Relaxed structures: Co6ZrSi4

One point defect at a time was put into Co6ZrSi4: Co vacancy (12-fold site); Si-on-Co antisite (12-fold site); H interstitial. The perfect cell has 33 atoms. Its lattice was held, and the atoms relaxed.

A neutral Co vacancy (12-fold site) in Co6ZrSi4 (P-6m2), 33-atom cell, relaxed in r2SCAN:
32
Lattice="-3.2313 5.5968 -3.545 6.4627 0 -3.545 -3.2313 -5.5968 -3.545" pbc="T T T"
Co 1.283 -3.003 -7.125
Zr -0.003 -0.017 -7.11
Co -3.236 0.361 -7.092
Co -1.954 2.59 -7.059
Co 1.921 2.614 -7.092
Si 3.172 -1.828 -7.031
Si -1.309 -4.477 -5.306
Si 1.335 -4.472 -5.309
Co -3.235 -3.317 -5.299
Co 3.233 -3.302 -5.315
Si 0.082 -2.202 -5.317
Co -4.5 -1.129 -5.299
Co -1.938 -1.149 -5.297
Co 4.476 -1.149 -5.32
Si 1.948 1.03 -5.318
Si -4.551 1.117 -5.326
Si -1.904 1.099 -5.317
Si 4.541 1.079 -5.326
Co 0.026 2.253 -5.338
Si -3.242 3.382 -5.309
Si 3.222 3.372 -5.329
Co -1.272 4.462 -5.336
Co 1.255 4.461 -5.336
Si 3.169 -1.833 -3.604
Co -3.22 0.397 -3.576
Co -1.303 -2.971 -3.543
Zr 0.013 0.011 -3.525
Zr 6.448 0.009 -3.545
Co 3.242 0.39 -3.51
Co -1.931 2.622 -3.543
Co 1.951 2.605 -3.545
Si 0.012 3.725 -3.545

A neutral Co vacancy (12-fold site) in Co6ZrSi4 (P-6m2), 33-atom cell, relaxed in PBEsol:
32
Lattice="-3.2304 5.5952 -3.5273 6.4607 0 -3.5273 -3.2304 -5.5952 -3.5273" pbc="T T T"
Co 1.279 -3.004 -7.085
Zr -0.007 -0.018 -7.078
Co -3.235 0.366 -7.056
Co 1.92 2.607 -7.058
Si 3.165 -1.823 -6.992
Co -1.956 2.588 -7.026
Si -1.314 -4.476 -5.279
Si 1.337 -4.475 -5.282
Co -3.235 -3.317 -5.268
Co 3.231 -3.307 -5.29
Si 0.096 -2.178 -5.289
Co -4.502 -1.129 -5.277
Co -1.935 -1.15 -5.268
Co 4.479 -1.145 -5.292
Si 1.935 1.005 -5.293
Si -4.554 1.113 -5.3
Si -1.892 1.092 -5.291
Si 4.544 1.079 -5.3
Co 0.028 2.251 -5.314
Si -3.241 3.388 -5.282
Si 3.219 3.376 -5.303
Co -1.274 4.463 -5.305
Co 1.255 4.46 -5.314
Si 3.162 -1.829 -3.59
Co -3.219 0.4 -3.556
Co -1.298 -2.967 -3.525
Zr 0.012 0.015 -3.504
Zr 6.448 0.008 -3.527
Co 3.241 0.394 -3.497
Co -1.934 2.618 -3.526
Co 1.957 2.6 -3.527
Si 0.015 3.722 -3.527

A neutral Co vacancy (12-fold site) in Co6ZrSi4 (P-6m2), 33-atom cell, relaxed in r2SCAN+rVV10:
32
Lattice="-3.2248 5.5855 -3.538 6.4495 0 -3.538 -3.2248 -5.5855 -3.538" pbc="T T T"
Co 1.281 -2.997 -7.111
Zr -0.003 -0.018 -7.097
Co -3.23 0.36 -7.078
Co 1.916 2.608 -7.078
Si 3.163 -1.822 -7.016
Co -1.95 2.584 -7.044
Si -1.306 -4.466 -5.295
Si 1.332 -4.463 -5.298
Co -3.229 -3.31 -5.287
Co 3.226 -3.295 -5.305
Si 0.089 -2.191 -5.306
Co -4.491 -1.127 -5.29
Co -1.935 -1.148 -5.286
Co 4.467 -1.146 -5.309
Si 1.942 1.019 -5.308
Si -4.542 1.115 -5.317
Si -1.898 1.096 -5.307
Si 4.532 1.078 -5.316
Co 0.026 2.249 -5.328
Si -3.236 3.376 -5.298
Si 3.215 3.364 -5.319
Co -1.269 4.453 -5.324
Co 1.252 4.451 -5.327
Si 3.159 -1.828 -3.598
Co -3.213 0.397 -3.57
Co -1.3 -2.963 -3.536
Zr 0.014 0.011 -3.517
Zr 6.435 0.008 -3.538
Co 3.236 0.389 -3.503
Co -1.927 2.617 -3.536
Co 1.948 2.599 -3.538
Si 0.013 3.716 -3.538

A neutral Si-on-Co antisite (12-fold site) in Co6ZrSi4 (P-6m2), 33-atom cell, relaxed in r2SCAN:
33
Lattice="-3.2313 5.5968 -3.545 6.4627 0 -3.545 -3.2313 -5.5968 -3.545" pbc="T T T"
Co 1.297 -2.947 -7.069
Zr 0.01 0.017 -7.085
Co 3.188 0.348 -7.07
Co -3.226 0.389 -7.097
Co 1.961 2.609 -7.111
Si 0.072 3.694 -6.992
Co -3.238 -3.353 -5.356
Co -1.956 -1.107 -5.352
Si -1.335 -4.521 -5.324
Si 1.334 -4.486 -5.321
Co 3.225 -3.275 -5.314
Si -0.086 -2.27 -5.321
Si 2.041 -1.178 -5.317
Co 4.449 -1.155 -5.321
Co -4.498 -1.123 -5.324
Si -4.554 1.104 -5.318
Si -1.932 1.115 -5.317
Si 4.553 1.087 -5.313
Si 1.922 1.21 -5.314
Co -0.02 2.248 -5.283
Si -3.233 3.392 -5.316
Si 3.247 3.416 -5.311
Co -1.276 4.457 -5.311
Co 1.285 4.481 -5.279
Co 1.293 -2.935 -3.565
Si -3.163 -1.909 -3.643
Co 3.2 0.35 -3.566
Co -1.278 -3.003 -3.524
Zr -0.01 -0.017 -3.55
Zr 6.447 0.009 -3.545
Co -1.95 2.6 -3.538
Co 1.941 2.61 -3.545
Si -0.013 3.739 -3.545

A neutral Si-on-Co antisite (12-fold site) in Co6ZrSi4 (P-6m2), 33-atom cell, relaxed in PBEsol:
33
Lattice="-3.2304 5.5952 -3.5273 6.4607 0 -3.5273 -3.2304 -5.5952 -3.5273" pbc="T T T"
Co -3.223 0.393 -7.062
Co 1.967 2.607 -7.077
Co 1.293 -2.947 -7.035
Zr 0.01 0.017 -7.048
Co 3.186 0.349 -7.033
Si 0.076 3.692 -6.953
Si -1.34 -4.521 -5.297
Si 1.341 -4.487 -5.295
Co -3.238 -3.358 -5.334
Co 3.225 -3.278 -5.288
Si -0.09 -2.262 -5.293
Si 2.036 -1.175 -5.291
Co 4.451 -1.154 -5.294
Co -4.5 -1.123 -5.3
Co -1.954 -1.103 -5.329
Si -4.561 1.098 -5.291
Si -1.928 1.113 -5.291
Si 4.556 1.082 -5.287
Si 1.914 1.209 -5.289
Co -0.022 2.244 -5.253
Si -3.232 3.401 -5.291
Si 3.246 3.421 -5.285
Co -1.278 4.458 -5.282
Co 1.289 4.483 -5.248
Si -3.159 -1.912 -3.629
Co -1.274 -3.007 -3.505
Co 1.291 -2.933 -3.549
Zr -0.01 -0.017 -3.534
Zr 6.445 0.009 -3.527
Co 3.199 0.354 -3.547
Co -1.952 2.594 -3.52
Co 1.943 2.609 -3.527
Si -0.015 3.739 -3.527

A neutral Si-on-Co antisite (12-fold site) in Co6ZrSi4 (P-6m2), 33-atom cell, relaxed in r2SCAN+rVV10:
33
Lattice="-3.2248 5.5855 -3.538 6.4495 0 -3.538 -3.2248 -5.5855 -3.538" pbc="T T T"
Co 1.294 -2.941 -7.056
Zr 0.009 0.017 -7.071
Co 3.182 0.347 -7.056
Co -3.22 0.387 -7.083
Co 1.957 2.604 -7.097
Si 0.071 3.686 -6.979
Si -1.332 -4.511 -5.314
Si 1.332 -4.477 -5.311
Co -3.231 -3.346 -5.345
Co 3.219 -3.269 -5.304
Si -0.086 -2.264 -5.31
Si 2.035 -1.175 -5.307
Co 4.441 -1.153 -5.31
Co -4.489 -1.121 -5.313
Co -1.952 -1.105 -5.342
Si -4.546 1.101 -5.308
Si -1.928 1.113 -5.307
Si 4.543 1.085 -5.303
Si 1.918 1.206 -5.304
Co -0.02 2.243 -5.272
Si -3.226 3.386 -5.306
Si 3.241 3.41 -5.301
Co -1.274 4.448 -5.301
Co 1.282 4.471 -5.269
Co 1.29 -2.929 -3.558
Si -3.157 -1.905 -3.635
Co 3.194 0.35 -3.558
Co -1.276 -2.997 -3.517
Zr -0.01 -0.017 -3.543
Zr 6.434 0.009 -3.538
Co -1.945 2.595 -3.531
Co 1.937 2.605 -3.538
Si -0.013 3.731 -3.538

A neutral H interstitial in Co6ZrSi4 (P-6m2), 33-atom cell, relaxed in r2SCAN:
34
Lattice="-3.2313 5.5968 -3.545 6.4627 0 -3.545 -3.2313 -5.5968 -3.545" pbc="T T T"
Co 1.288 -2.969 -7.079
Si 3.224 -1.859 -7.081
Zr 0.005 0.003 -7.087
Co -3.239 0.377 -7.101
Co 3.233 0.374 -7.086
Co 1.972 2.589 -7.082
Si 0.101 3.705 -7.089
Co -1.279 4.471 -5.364
Si -1.328 -4.484 -5.325
Si 1.323 -4.487 -5.316
Co -3.24 -3.317 -5.315
Co 3.238 -3.328 -5.315
Si -0.029 -2.214 -5.33
Co -4.499 -1.132 -5.319
Co -1.976 -1.126 -5.322
Co 1.952 -1.129 -5.27
Co 4.5 -1.123 -5.324
Si -4.55 1.099 -5.322
Si -1.935 1.116 -5.335
Si 1.91 1.104 -5.305
Si 4.531 1.127 -5.301
Co -0.003 2.269 -5.322
Si -3.251 3.385 -5.31
Si 3.237 3.394 -5.312
Co 1.274 4.466 -5.306
Co -1.937 2.613 -3.551
Si -0.009 3.736 -3.555
Zr -3.232 -5.589 -3.547
Co -1.299 -2.979 -3.547
Co 1.297 -2.98 -3.55
H 1.533 -1.33 -3.545
Zr -0.1 0.075 -3.546
Co 3.259 0.378 -3.539
Co 1.93 2.611 -3.55

A neutral H interstitial in Co6ZrSi4 (P-6m2), 33-atom cell, relaxed in PBEsol:
34
Lattice="-3.2304 5.5952 -3.5273 6.4607 0 -3.5273 -3.2304 -5.5952 -3.5273" pbc="T T T"
Zr 0.004 0.005 -7.053
Co -3.239 0.379 -7.067
Si 0.1 3.703 -7.054
Co 1.285 -2.97 -7.043
Si 3.224 -1.859 -7.047
Co 3.232 0.377 -7.05
Co 1.976 2.586 -7.048
Si -1.334 -4.486 -5.298
Si 1.328 -4.489 -5.29
Co -3.239 -3.319 -5.288
Co 3.238 -3.33 -5.291
Si -0.027 -2.205 -5.301
Co -4.5 -1.131 -5.292
Co -1.974 -1.124 -5.296
Co 4.501 -1.121 -5.299
Si -4.554 1.095 -5.297
Si -1.929 1.112 -5.309
Si 1.903 1.1 -5.279
Si 4.535 1.122 -5.274
Co -0.002 2.265 -5.295
Si -3.248 3.391 -5.285
Si 3.236 3.399 -5.286
Co -1.281 4.47 -5.336
Co 1.276 4.465 -5.278
Co 1.95 -1.129 -5.245
Zr -3.233 -5.589 -3.529
Co -1.295 -2.98 -3.529
Co 1.296 -2.983 -3.533
H 1.524 -1.308 -3.526
Zr -0.099 0.073 -3.528
Co 3.256 0.38 -3.521
Co -1.939 2.609 -3.533
Co 1.933 2.608 -3.532
Si -0.009 3.734 -3.536

A neutral H interstitial in Co6ZrSi4 (P-6m2), 33-atom cell, relaxed in r2SCAN+rVV10:
34
Lattice="-3.2248 5.5855 -3.538 6.4495 0 -3.538 -3.2248 -5.5855 -3.538" pbc="T T T"
Co 1.286 -2.963 -7.065
Si 3.218 -1.855 -7.067
Zr 0.005 0.003 -7.074
Co -3.232 0.376 -7.087
Co 3.226 0.373 -7.072
Co 1.968 2.583 -7.069
Si 0.1 3.698 -7.075
Co -1.276 4.461 -5.352
Si -1.326 -4.475 -5.314
Si 1.32 -4.478 -5.306
Co -3.233 -3.31 -5.304
Co 3.232 -3.321 -5.305
Si -0.028 -2.209 -5.319
Co -4.49 -1.13 -5.308
Co -1.972 -1.124 -5.312
Co 1.949 -1.127 -5.261
Co 4.491 -1.12 -5.314
Si -4.541 1.096 -5.312
Si -1.931 1.113 -5.325
Si 1.905 1.102 -5.295
Si 4.522 1.125 -5.291
Co -0.003 2.265 -5.312
Si -3.244 3.379 -5.3
Si 3.23 3.387 -5.302
Co 1.271 4.457 -5.296
Zr -3.226 -5.578 -3.54
Co -1.296 -2.973 -3.54
Co 1.295 -2.974 -3.543
H 1.529 -1.325 -3.538
Zr -0.1 0.074 -3.539
Co 3.251 0.376 -3.532
Co -1.933 2.607 -3.544
Co 1.926 2.605 -3.543
Si -0.009 3.729 -3.548
